Relaxed crystal structures

Mg9Ag11In4 (Cmmm), relaxed in r2SCAN:
{"group": "Cmmm", "cell": {"a": 14.442, "b": 19.607, "c": 3.23}, "sites": [["Mg", "2a", 0, 0, 0], ["Mg", "8p", 0.1064, 0.4044, 0], ["Mg", "8p", 0.1163, 0.2316, 0], ["Ag", "2c", 0.5, 0, 0.5], ["Ag", "4h", 0.2991, 0, 0.5], ["Ag", "4j", 0, 0.1322, 0.5], ["Ag", "4j", 0, 0.3133, 0.5], ["Ag", "8q", 0.2255, 0.3213, 0.5], ["In", "8p", 0.1681, 0.0817, 0]]}

SrMg5In2 (Immm), relaxed in r2SCAN:
{"group": "Immm", "cell": {"a": 4.559, "b": 8.554, "c": 10.941}, "sites": [["Sr", "2a", 0, 0, 0], ["Mg", "2d", 0.5, 0, 0.5], ["Mg", "8l", 0, 0.1808, 0.3495], ["In", "4j", 0.5, 0, 0.2374]]}

Mg2Pd3In3 (P63/mcm), relaxed in r2SCAN:
{"group": "P6_3/mcm", "cell": {"a": 7.765, "c": 5.681}, "sites": [["Mg", "4d", "1/3", "2/3", 0], ["Pd", "6g", 0.3978, 0, 0.25], ["In", "6g", 0.7499, 0, 0.25]]}

Mg2Pd3In3 (R-3m), relaxed in r2SCAN:
{"group": "R-3m", "cell": {"a": 4.502, "c": 27.388}, "sites": [["In", "3a", 0, 0, 0], ["In", "6c", 0, 0, 0.2012], ["Pd", "6c", 0, 0, 0.302], ["Mg", "6c", 0, 0, 0.4019], ["Pd", "3b", 0, 0, 0.5]]}

Mg2Pd3In3 (R-3m), relaxed in MS2:
{"group": "R-3m", "cell": {"a": 4.479, "c": 27.362}, "sites": [["In", "3a", 0, 0, 0], ["In", "6c", 0, 0, 0.2016], ["Pd", "6c", 0, 0, 0.3027], ["Mg", "6c", 0, 0, 0.4021], ["Pd", "3b", 0, 0, 0.5]]}

Mg2Pd3In3 (P63/mcm), relaxed in MS2:
{"group": "P6_3/mcm", "cell": {"a": 7.758, "c": 5.594}, "sites": [["Mg", "4d", "1/3", "2/3", 0], ["Pd", "6g", 0.3982, 0, 0.25], ["In", "6g", 0.7506, 0, 0.25]]}

Mg2ZrIn4 (I4/mmm), relaxed in r2SCAN:
{"group": "I4/mmm", "cell": {"a": 6.344, "c": 8.372}, "sites": [["Mg", "4c", 0, 0.5, 0], ["Zr", "2a", 0, 0, 0], ["In", "8f", 0.25, 0.25, 0.25]]}

Mg2ZrIn4 (I4/mmm), relaxed in r2SCAN:
{"group": "I4/mmm", "cell": {"a": 3.18, "c": 31.703}, "sites": [["Zr", "2a", 0, 0, 0], ["Mg", "4e", 0, 0, 0.1376], ["In", "4e", 0, 0, 0.2911], ["In", "4e", 0, 0, 0.4304]]}

Y3MgIn2 (Cmmm), relaxed in r2SCAN:
{"group": "Cmmm", "cell": {"a": 5.272, "b": 15.928, "c": 3.81}, "sites": [["Y", "2a", 0, 0, 0], ["Y", "4i", 0, 0.3297, 0], ["Mg", "2c", 0.5, 0, 0.5], ["In", "4j", 0, 0.159, 0.5]]}

Y3MgIn2 (P-3m1), relaxed in r2SCAN:
{"group": "P-3m1", "cell": {"a": 5.301, "c": 6.554}, "sites": [["Mg", "1a", 0, 0, 0], ["Y", "1b", 0, 0, 0.5], ["In", "2d", "1/3", "2/3", 0.3011], ["Y", "2d", "1/3", "2/3", 0.8102]]}

Mg5Pd2In4 (Pbam), relaxed in r2SCAN:
{"group": "Pbam", "cell": {"a": 7.604, "b": 17.353, "c": 3.366}, "sites": [["Mg", "2a", 0, 0, 0], ["Mg", "4g", 0.1339, 0.4176, 0], ["Mg", "4g", 0.2466, 0.7218, 0], ["Pd", "4h", 0.0371, 0.3048, 0.5], ["In", "4h", 0.0693, 0.8495, 0.5], ["In", "4h", 0.1943, 0.5667, 0.5]]}

Mg5Pd2In4 (P21/c), relaxed in r2SCAN:
{"group": "P2_1/c", "cell": {"a": 7.015, "b": 7.149, "c": 9.233, "beta": 98.06}, "sites": [["Mg", "2a", 0, 0, 0], ["Pd", "4e", 0.2654, 0.6137, 0.33], ["In", "4e", 0.3998, 0.9615, 0.264], ["In", "4e", 0.0951, 0.2779, 0.2359], ["Mg", "4e", 0.3965, 0.1959, 0.9957], ["Mg", "4e", 0.2076, 0.6131, 0.0365]]}
